Relaxed structures from a DFT study of these cases:
- the reaction Ni* + Cl* + H2(g) → NiH* + HCl(g) at a top Ni atom (originally bonded to 5 Cl) on NiCl2(10-14)
- the reaction NiH* + Cl* → Ni vacancy + NiHCl(g) at a top Ni atom (originally bonded to 5 Cl) on NiCl2(10-14)
- the reaction Ni* + 2 Cl* → Ni vacancy + NiCl2(g) at a top Ni atom (originally bonded to 5 Cl) on NiCl2(10-14)
- the reaction Ni* + 2 Cl* + H2(g) → Ni vacancy + NiHCl(g) + HCl(g) at a top Ni atom (originally bonded to 5 Cl) on NiCl2(10-14)
- the etch reaction NiCl2(s) + H2(g) → NiHCl(g) + HCl(g) of bulk NiCl2 (R-3m)
- a top Ni atom (originally bonded to 5 Cl) carrying 1 H (the surface has 1 Cl fewer) on NiCl2(10-14)

They can include metastable forms and reference structures, such as a clean host or a free molecule. Learned potentials proposed many of the starting structures, and made any amorphous part.

A slab (47 Cl, 1 H and 24 Ni atoms, net moment 48 μB), relaxed in r2SCAN+rVV10 with the first 18 atoms held:
72
Lattice="12.4831 0 0 -4.6805 11.5724 0 0 0 27.5" pbc="T T F"
Cl 9.55 1.821 6
Cl 6.689 3.749 6
Cl 3.828 5.678 6
Cl 0.968 7.607 6
Cl -1.893 9.536 6
Cl 7.73 11.464 6
Cl 4.924 1.132 6.312
Cl 2.064 3.06 6.312
Cl -0.797 4.989 6.312
Cl 8.825 6.918 6.312
Cl 5.965 8.847 6.312
Cl 3.104 10.775 6.312
Ni 7.295 1.563 6.384
Ni 4.435 3.492 6.384
Ni 1.574 5.42 6.384
Ni -1.287 7.349 6.384
Ni 8.336 9.278 6.384
Ni 5.475 11.207 6.384
Ni 4.863 1.04 8.725
Cl 7.222 1.446 8.704
Cl -0.33 2.595 8.734
Ni 2.018 2.983 8.712
Cl 4.372 3.385 8.699
Ni -0.851 4.918 8.712
Cl 1.511 5.327 8.697
Ni 8.763 6.827 8.725
Cl -1.362 7.252 8.699
Ni 5.898 8.746 8.725
Cl 8.252 9.167 8.704
Ni 3.036 10.676 8.725
Cl 5.394 11.086 8.703
Cl 2.513 0.652 8.757
Cl 9.284 4.503 8.758
Cl 6.414 6.419 8.767
Cl 3.548 8.345 8.762
Cl 0.686 10.281 8.767
Cl 0.086 0.227 11.148
Cl 4.808 0.97 11.119
Cl 9.799 2.094 11.149
Ni -0.351 2.566 11.119
Cl 1.99 2.934 11.096
Cl -0.887 4.872 11.095
Cl 8.719 6.752 11.119
Cl 5.847 8.672 11.12
Cl 2.986 10.601 11.119
Ni 2.452 0.591 11.152
Cl 6.899 3.988 11.173
Ni 9.252 4.426 11.153
Cl 4.015 5.929 11.182
Ni 6.376 6.336 11.161
Cl 1.133 7.873 11.182
Ni 3.496 8.271 11.157
Cl -1.752 9.819 11.171
Ni 0.622 10.214 11.161
Ni 12.344 0.217 13.453
Cl 2.346 0.506 13.55
Ni 9.879 1.882 13.455
Cl -0.338 2.584 13.55
Ni 6.882 3.821 13.487
Ni 3.961 5.803 13.498
Ni 1.033 7.773 13.496
Ni -1.9 9.738 13.485
H 10.607 0.305 13.622
Cl 9.212 4.298 13.552
Cl 6.329 6.221 13.562
Cl 3.439 8.185 13.563
Cl 0.53 10.126 13.562
Cl 8.268 9.58 13.849
Cl 7.605 1.615 13.853
Cl 4.612 3.6 13.871
Cl 1.69 5.587 13.884
Cl -1.253 7.55 13.87

A slab (47 Cl, 1 H and 24 Ni atoms, net moment 46 μB), relaxed in r2SCAN+rVV10 with the first 18 atoms held:
72
Lattice="12.4831 0 0 -4.6805 11.5724 0 0 0 27.5" pbc="T T F"
Cl 9.55 1.821 6
Cl 6.689 3.749 6
Cl 3.828 5.678 6
Cl 0.968 7.607 6
Cl -1.893 9.536 6
Cl 7.73 11.464 6
Cl 4.924 1.132 6.312
Cl 2.064 3.06 6.312
Cl -0.797 4.989 6.312
Cl 8.825 6.918 6.312
Cl 5.965 8.847 6.312
Cl 3.104 10.775 6.312
Ni 7.295 1.563 6.384
Ni 4.435 3.492 6.384
Ni 1.574 5.42 6.384
Ni -1.287 7.349 6.384
Ni 8.336 9.278 6.384
Ni 5.475 11.207 6.384
Ni 4.856 1.03 8.725
Cl 7.212 1.441 8.703
Ni 2.005 2.97 8.724
Cl 4.363 3.373 8.704
Cl 9.293 4.529 8.725
Ni -0.84 4.916 8.711
Cl 1.516 5.317 8.7
Ni 8.772 6.848 8.713
Cl -1.35 7.259 8.697
Ni 5.901 8.756 8.724
Cl 8.259 9.181 8.701
Ni 3.035 10.674 8.725
Cl 5.391 11.095 8.703
Cl 2.504 0.637 8.765
Cl -0.341 2.586 8.754
Cl 6.426 6.43 8.761
Cl 3.552 8.345 8.765
Cl 0.683 10.272 8.763
Cl 4.802 0.952 11.12
Cl 9.728 2.163 11.121
Cl 1.954 2.899 11.115
Ni 9.271 4.48 11.095
Cl -0.873 4.869 11.099
Cl 8.736 6.79 11.105
Cl 5.854 8.683 11.114
Cl 2.98 10.597 11.119
Cl 0.065 0.18 11.173
Ni 2.439 0.57 11.16
Ni -0.407 2.527 11.154
Cl 6.941 4.014 11.156
Cl 4.041 5.914 11.181
Ni 6.391 6.355 11.158
Cl 1.153 7.849 11.183
Ni 3.512 8.264 11.161
Cl -1.74 9.799 11.181
Ni 0.629 10.192 11.155
Ni 12.393 0.125 13.487
Ni 9.485 2.193 13.472
H 7.849 2.26 13.528
Ni 7.043 3.803 13.453
Ni 4.044 5.757 13.497
Cl 6.345 6.279 13.547
Ni 1.098 7.726 13.499
Ni -1.841 9.705 13.496
Cl 2.355 0.483 13.561
Cl -0.468 2.453 13.552
Cl 9.258 4.448 13.57
Cl 3.461 8.159 13.564
Cl 0.567 10.106 13.561
Cl 10.031 0.034 13.844
Cl 4.817 3.532 13.88
Cl 1.776 5.525 13.884
Cl -1.184 7.512 13.883
Cl 8.344 9.508 13.876

A slab (47 Cl, 1 H and 24 Ni atoms, net moment 44 μB), relaxed in r2SCAN+rVV10 with the first 18 atoms held:
72
Lattice="12.4831 0 0 -4.6805 11.5724 0 0 0 27.5" pbc="T T F"
Cl 9.55 1.821 6
Cl 6.689 3.749 6
Cl 3.828 5.678 6
Cl 0.968 7.607 6
Cl -1.893 9.536 6
Cl 7.73 11.464 6
Cl 4.924 1.132 6.312
Cl 2.064 3.06 6.312
Cl -0.797 4.989 6.312
Cl 8.825 6.918 6.312
Cl 5.965 8.847 6.312
Cl 3.104 10.775 6.312
Ni 7.295 1.563 6.384
Ni 4.435 3.492 6.384
Ni 1.574 5.42 6.384
Ni -1.287 7.349 6.384
Ni 8.336 9.278 6.384
Ni 5.475 11.207 6.384
Ni 4.857 1.032 8.723
Cl 7.216 1.443 8.702
Ni 2.005 2.969 8.724
Cl 4.363 3.375 8.704
Cl 9.292 4.527 8.734
Ni -0.842 4.914 8.713
Cl 1.515 5.314 8.7
Ni 8.772 6.849 8.712
Cl -1.347 7.257 8.696
Ni 5.903 8.758 8.727
Cl 8.258 9.181 8.701
Ni 3.037 10.676 8.725
Cl 5.395 11.095 8.704
Cl 2.505 0.639 8.765
Cl -0.345 2.582 8.76
Cl 6.422 6.435 8.763
Cl 3.555 8.349 8.767
Cl 0.686 10.274 8.762
Cl 4.807 0.957 11.117
Cl 9.713 2.152 11.136
Cl 1.956 2.9 11.115
Cl 6.939 4.025 11.142
Ni 9.269 4.489 11.114
Cl -0.875 4.864 11.1
Cl 8.739 6.798 11.101
Cl 5.855 8.688 11.121
Cl 2.985 10.6 11.12
Cl 0.073 0.175 11.174
Ni 2.444 0.57 11.158
Ni -0.397 2.524 11.158
Cl 4.038 5.918 11.176
Ni 6.391 6.361 11.158
Cl 1.154 7.855 11.183
Ni 3.514 8.265 11.162
Cl -1.731 9.799 11.178
Ni 0.634 10.198 11.154
Ni 9.451 2.155 13.436
Ni 7.025 3.794 13.44
Ni 12.407 0.112 13.486
H 7.755 2.252 13.502
Cl -0.462 2.445 13.542
Ni 4.034 5.754 13.49
Cl 6.341 6.268 13.545
Ni 1.1 7.726 13.496
Ni -1.83 9.705 13.498
Cl 2.368 0.481 13.559
Cl 9.254 4.471 13.571
Cl 3.461 8.159 13.563
Cl 0.572 10.111 13.56
Cl 4.788 3.533 13.863
Cl 1.766 5.525 13.879
Cl -1.179 7.514 13.881
Cl 8.366 9.495 13.875
Cl 5.383 11.556 13.867

A slab (47 Cl, 1 H and 24 Ni atoms, net moment 46 μB), relaxed in r2SCAN+rVV10 with the first 18 atoms held:
72
Lattice="12.4831 0 0 -4.6805 11.5724 0 0 0 27.5" pbc="T T F"
Cl 9.55 1.821 6
Cl 6.689 3.749 6
Cl 3.828 5.678 6
Cl 0.968 7.607 6
Cl -1.893 9.536 6
Cl 7.73 11.464 6
Cl 4.924 1.132 6.312
Cl 2.064 3.06 6.312
Cl -0.797 4.989 6.312
Cl 8.825 6.918 6.312
Cl 5.965 8.847 6.312
Cl 3.104 10.775 6.312
Ni 7.295 1.563 6.384
Ni 4.435 3.492 6.384
Ni 1.574 5.42 6.384
Ni -1.287 7.349 6.384
Ni 8.336 9.278 6.384
Ni 5.475 11.207 6.384
Cl 2.522 0.645 8.749
Ni 4.867 1.046 8.714
Cl 7.225 1.457 8.701
Ni 2.006 2.976 8.718
Cl 4.367 3.388 8.698
Ni -0.858 4.899 8.73
Cl 1.498 5.318 8.704
Ni 8.765 6.821 8.722
Cl -1.364 7.238 8.705
Ni 5.904 8.764 8.714
Cl 8.265 9.162 8.704
Ni 3.045 10.69 8.715
Cl 5.402 11.102 8.7
Cl -0.343 2.581 8.77
Cl 9.275 4.495 8.752
Cl 6.413 6.431 8.755
Cl 3.552 8.36 8.755
Cl 0.694 10.286 8.75
Ni 2.476 0.584 11.143
Cl 4.831 0.974 11.106
Cl 1.992 2.915 11.095
Cl 6.852 4.01 11.145
Ni 9.213 4.389 11.133
Cl -0.93 4.835 11.137
Ni 6.362 6.377 11.137
Cl 8.714 6.725 11.131
Ni 3.505 8.299 11.143
Cl 5.855 8.709 11.099
Ni 0.641 10.214 11.137
Cl 2.992 10.626 11.107
Cl 0.131 0.175 11.155
Cl 9.751 2.083 11.204
Ni -0.372 2.515 11.176
Cl 4.01 5.959 11.179
Cl 1.147 7.878 11.166
Cl -1.715 9.809 11.159
Ni 6.74 4.079 13.429
Ni 0.031 0.121 13.47
Cl 2.449 0.486 13.548
Ni 9.677 2.004 13.55
Cl -0.284 2.449 13.546
Ni 3.94 5.881 13.497
Ni 1.066 7.779 13.482
Ni -1.802 9.716 13.479
Cl 0.585 10.135 13.55
Cl 9.006 4.095 13.614
Cl 6.293 6.393 13.552
Cl 3.436 8.235 13.552
Cl 5.53 11.466 13.765
Cl 4.597 3.673 13.904
Cl 1.696 5.601 13.888
Cl -1.196 7.525 13.862
Cl 8.415 9.495 13.866
H 9.491 1.959 14.957

A slab (47 Cl, 1 H and 24 Ni atoms, net moment 46 μB), relaxed in r2SCAN+rVV10 with the first 18 atoms held:
72
Lattice="12.4831 0 0 -4.6805 11.5724 0 0 0 27.5" pbc="T T F"
Cl 9.55 1.821 6
Cl 6.689 3.749 6
Cl 3.828 5.678 6
Cl 0.968 7.607 6
Cl -1.893 9.536 6
Cl 7.73 11.464 6
Cl 4.924 1.132 6.312
Cl 2.064 3.06 6.312
Cl -0.797 4.989 6.312
Cl 8.825 6.918 6.312
Cl 5.965 8.847 6.312
Cl 3.104 10.775 6.312
Ni 7.295 1.563 6.384
Ni 4.435 3.492 6.384
Ni 1.574 5.42 6.384
Ni -1.287 7.349 6.384
Ni 8.336 9.278 6.384
Ni 5.475 11.207 6.384
Ni 4.856 1.041 8.725
Cl 7.209 1.451 8.699
Cl -0.337 2.558 8.749
Cl 4.342 3.373 8.714
Cl 9.271 4.522 8.693
Ni -0.851 4.881 8.707
Cl 1.507 5.305 8.706
Ni 8.776 6.842 8.703
Cl -1.348 7.243 8.698
Ni 5.913 8.762 8.717
Cl 8.268 9.184 8.701
Ni 3.049 10.687 8.722
Cl 5.406 11.095 8.7
Cl 2.503 0.639 8.784
Ni 1.976 2.966 8.751
Cl 6.421 6.438 8.753
Cl 3.564 8.357 8.763
Cl 0.698 10.285 8.768
Cl 9.642 2.101 10.969
Cl 4.815 0.975 11.127
Ni 9.237 4.443 11.062
Cl -0.902 4.824 11.078
Ni 6.401 6.367 11.142
Cl 8.743 6.779 11.083
Cl 5.879 8.696 11.116
Cl 3.016 10.618 11.119
Cl 0.088 0.153 11.232
Ni 2.461 0.582 11.158
Ni -0.55 2.477 11.242
Cl 1.865 2.873 11.188
Cl 6.89 4.035 11.168
Cl 4.047 5.944 11.184
Cl 1.185 7.873 11.184
Ni 3.537 8.286 11.151
Cl -1.688 9.804 11.19
Ni 0.672 10.22 11.155
H -0.979 2.484 12.895
Ni 9.969 2.174 13.314
Ni 6.953 3.924 13.487
Cl 9.347 4.404 13.451
Ni 4.036 5.815 13.498
Ni 1.166 7.747 13.5
Ni -1.695 9.638 13.498
Ni -4.484 11.465 13.486
Cl 2.427 0.464 13.596
Cl 6.397 6.276 13.557
Cl 3.515 8.194 13.568
Cl 0.639 10.121 13.571
Cl 7.716 1.817 13.934
Cl 4.689 3.638 13.895
Cl 1.779 5.559 13.889
Cl -1.08 7.469 13.886
Cl 8.54 9.318 13.891
Cl 10.554 0.128 14.06

A slab (47 Cl, 1 H and 24 Ni atoms, net moment 44 μB), relaxed in r2SCAN+rVV10 with the first 18 atoms held:
72
Lattice="12.4831 0 0 -4.6805 11.5724 0 0 0 27.5" pbc="T T F"
Cl 9.55 1.821 6
Cl 6.689 3.749 6
Cl 3.828 5.678 6
Cl 0.968 7.607 6
Cl -1.893 9.536 6
Cl 7.73 11.464 6
Cl 4.924 1.132 6.312
Cl 2.064 3.06 6.312
Cl -0.797 4.989 6.312
Cl 8.825 6.918 6.312
Cl 5.965 8.847 6.312
Cl 3.104 10.775 6.312
Ni 7.295 1.563 6.384
Ni 4.435 3.492 6.384
Ni 1.574 5.42 6.384
Ni -1.287 7.349 6.384
Ni 8.336 9.278 6.384
Ni 5.475 11.207 6.384
Ni 4.857 1.041 8.724
Cl 7.207 1.452 8.699
Cl 4.345 3.374 8.712
Cl 9.27 4.517 8.707
Ni -0.85 4.88 8.712
Cl 1.508 5.307 8.706
Ni 8.775 6.838 8.707
Cl -1.351 7.239 8.698
Ni 5.912 8.761 8.716
Cl 8.27 9.18 8.699
Ni 3.049 10.685 8.722
Cl 5.403 11.098 8.7
Cl 2.509 0.638 8.779
Cl -0.339 2.56 8.755
Ni 1.978 2.966 8.75
Cl 6.424 6.436 8.752
Cl 3.562 8.355 8.763
Cl 0.7 10.284 8.765
Cl 9.636 2.089 11.01
Cl 4.817 0.972 11.125
Ni 9.237 4.447 11.082
Cl -0.907 4.825 11.083
Ni 6.398 6.37 11.144
Cl 8.741 6.779 11.088
Ni 3.535 8.286 11.149
Cl 5.881 8.698 11.111
Cl 3.016 10.619 11.119
Cl 0.095 0.144 11.22
Ni 2.464 0.578 11.155
Cl 1.887 2.874 11.179
Cl 6.89 4.04 11.166
Cl 4.047 5.945 11.179
Cl 1.179 7.876 11.18
Cl -1.687 9.804 11.183
Ni 0.672 10.22 11.154
Ni -0.515 2.482 11.253
H -0.902 2.479 12.877
Ni 9.964 2.157 13.281
Ni 6.931 3.922 13.488
Cl 9.317 4.423 13.477
Ni 4.023 5.819 13.493
Ni 1.159 7.749 13.495
Ni -1.695 9.644 13.496
Ni -4.493 11.459 13.477
Cl 2.421 0.464 13.591
Cl 6.383 6.278 13.559
Cl 3.51 8.197 13.562
Cl 0.633 10.125 13.57
Cl 7.652 1.8 13.893
Cl 4.668 3.64 13.885
Cl 1.767 5.561 13.882
Cl -1.087 7.474 13.884
Cl 8.543 9.312 13.872
Cl 10.55 0.087 14.085

A slab (47 Cl, 1 H and 24 Ni atoms, net moment 48 μB), relaxed in r2SCAN+rVV10 with the first 18 atoms held:
72
Lattice="12.4831 0 0 -4.6805 11.5724 0 0 0 27.5" pbc="T T F"
Cl 9.55 1.821 6
Cl 6.689 3.749 6
Cl 3.828 5.678 6
Cl 0.968 7.607 6
Cl -1.893 9.536 6
Cl 7.73 11.464 6
Cl 4.924 1.132 6.312
Cl 2.064 3.06 6.312
Cl -0.797 4.989 6.312
Cl 8.825 6.918 6.312
Cl 5.965 8.847 6.312
Cl 3.104 10.775 6.312
Ni 7.295 1.563 6.384
Ni 4.435 3.492 6.384
Ni 1.574 5.42 6.384
Ni -1.287 7.349 6.384
Ni 8.336 9.278 6.384
Ni 5.475 11.207 6.384
Ni 4.858 1.033 8.725
Cl 7.215 1.445 8.703
Ni 2.003 2.969 8.725
Cl 4.362 3.374 8.704
Cl 9.291 4.521 8.742
Ni -0.843 4.912 8.712
Cl 1.513 5.313 8.699
Ni 8.771 6.845 8.711
Cl -1.35 7.254 8.697
Ni 5.901 8.755 8.725
Cl 8.258 9.179 8.699
Ni 3.038 10.677 8.725
Cl 5.396 11.093 8.704
Cl 2.506 0.639 8.766
Cl -0.347 2.58 8.758
Cl 6.423 6.431 8.757
Cl 3.553 8.348 8.765
Cl 0.687 10.276 8.766
Cl 4.806 0.963 11.121
Cl 1.95 2.898 11.121
Ni 9.271 4.493 11.123
Cl -0.868 4.861 11.096
Cl 8.733 6.804 11.094
Cl 5.858 8.679 11.121
Cl 2.992 10.603 11.119
Cl 0.073 0.176 11.175
Ni 2.444 0.571 11.16
Cl 9.711 2.153 11.152
Ni -0.408 2.52 11.154
Cl 6.936 4.026 11.153
Cl 4.039 5.918 11.174
Ni 6.391 6.354 11.153
Cl 1.155 7.862 11.182
Ni 3.515 8.266 11.16
Cl -1.726 9.804 11.182
Ni 0.64 10.205 11.159
Ni 12.409 0.095 13.489
Ni 9.483 2.142 13.458
Ni 7.012 3.809 13.46
Cl 9.285 4.514 13.55
Ni 4.016 5.752 13.486
Ni 1.101 7.738 13.498
Ni -1.822 9.707 13.498
Cl 2.358 0.487 13.561
H 7.743 2.227 13.624
Cl -0.507 2.434 13.553
Cl 6.348 6.23 13.553
Cl 3.468 8.155 13.562
Cl 0.581 10.12 13.565
Cl 4.732 3.545 13.858
Cl 1.745 5.534 13.873
Cl -1.17 7.52 13.887
Cl 8.375 9.48 13.871
Cl 5.414 11.503 13.857

A slab (47 Cl, 1 H and 24 Ni atoms, net moment 48 μB), relaxed in r2SCAN+rVV10 with the first 18 atoms held:
72
Lattice="12.4831 0 0 -4.6805 11.5724 0 0 0 27.5" pbc="T T F"
Cl 9.55 1.821 6
Cl 6.689 3.749 6
Cl 3.828 5.678 6
Cl 0.968 7.607 6
Cl -1.893 9.536 6
Cl 7.73 11.464 6
Cl 4.924 1.132 6.312
Cl 2.064 3.06 6.312
Cl -0.797 4.989 6.312
Cl 8.825 6.918 6.312
Cl 5.965 8.847 6.312
Cl 3.104 10.775 6.312
Ni 7.295 1.563 6.384
Ni 4.435 3.492 6.384
Ni 1.574 5.42 6.384
Ni -1.287 7.349 6.384
Ni 8.336 9.278 6.384
Ni 5.475 11.207 6.384
Cl 2.502 0.655 8.743
Ni 4.859 1.048 8.714
Cl 7.227 1.455 8.705
Ni 1.984 2.977 8.724
Cl 4.352 3.387 8.701
Ni -0.841 4.923 8.727
Cl 1.509 5.321 8.698
Cl 6.434 6.422 8.741
Ni 8.778 6.814 8.722
Cl -1.355 7.252 8.697
Cl 3.563 8.355 8.745
Ni 5.912 8.756 8.715
Cl 8.268 9.164 8.701
Cl 0.69 10.289 8.743
Ni 3.043 10.684 8.712
Cl 5.401 11.105 8.705
Cl -0.39 2.597 8.802
Cl 9.318 4.468 8.801
Cl 0.078 0.239 11.119
Ni 2.45 0.602 11.126
Cl 4.808 0.982 11.095
Cl 1.93 2.923 11.104
Cl 6.957 4.02 11.117
Cl -0.848 4.914 11.134
Ni 6.402 6.354 11.124
Cl 8.751 6.745 11.102
Ni 3.522 8.29 11.134
Cl 5.876 8.681 11.098
Ni 0.643 10.228 11.131
Cl 2.998 10.615 11.092
Ni -0.463 2.585 11.2
Ni 9.333 4.401 11.196
Cl 4.035 5.948 11.15
Cl 1.157 7.887 11.157
Cl -1.724 9.829 11.15
H 10.039 2.54 11.415
Ni 9.751 2.116 13.071
Ni 0.036 0.088 13.419
Ni 6.833 3.926 13.419
Cl 2.407 0.504 13.532
Cl 7.504 1.739 13.519
Ni 3.96 5.841 13.464
Cl 6.33 6.277 13.532
Ni 1.09 7.785 13.476
Cl 3.462 8.209 13.54
Ni -1.79 9.72 13.466
Cl 0.59 10.146 13.536
Cl 5.558 11.463 13.519
Cl -0.408 2.467 13.565
Cl 9.204 4.404 13.561
Cl 4.586 3.647 13.823
Cl 8.428 9.472 13.829
Cl 1.704 5.597 13.862
Cl -1.169 7.538 13.859

A molecule (1 Cl, 1 H and 1 Ni atoms, net moment 2 μB), relaxed in r2SCAN+rVV10:
3
pbc="F F F"
Ni 0.276 -0.255 -0.128
H 1.523 0.513 0.18
Cl -1.798 -0.258 -0.052

A molecule (1 Cl, 1 H and 1 Ni atoms), relaxed in r2SCAN+rVV10:
3
pbc="F F F"
Ni 0.105 -0.344 0.671
H -0.468 -1.054 -0.405
Cl 0.363 1.398 -0.266
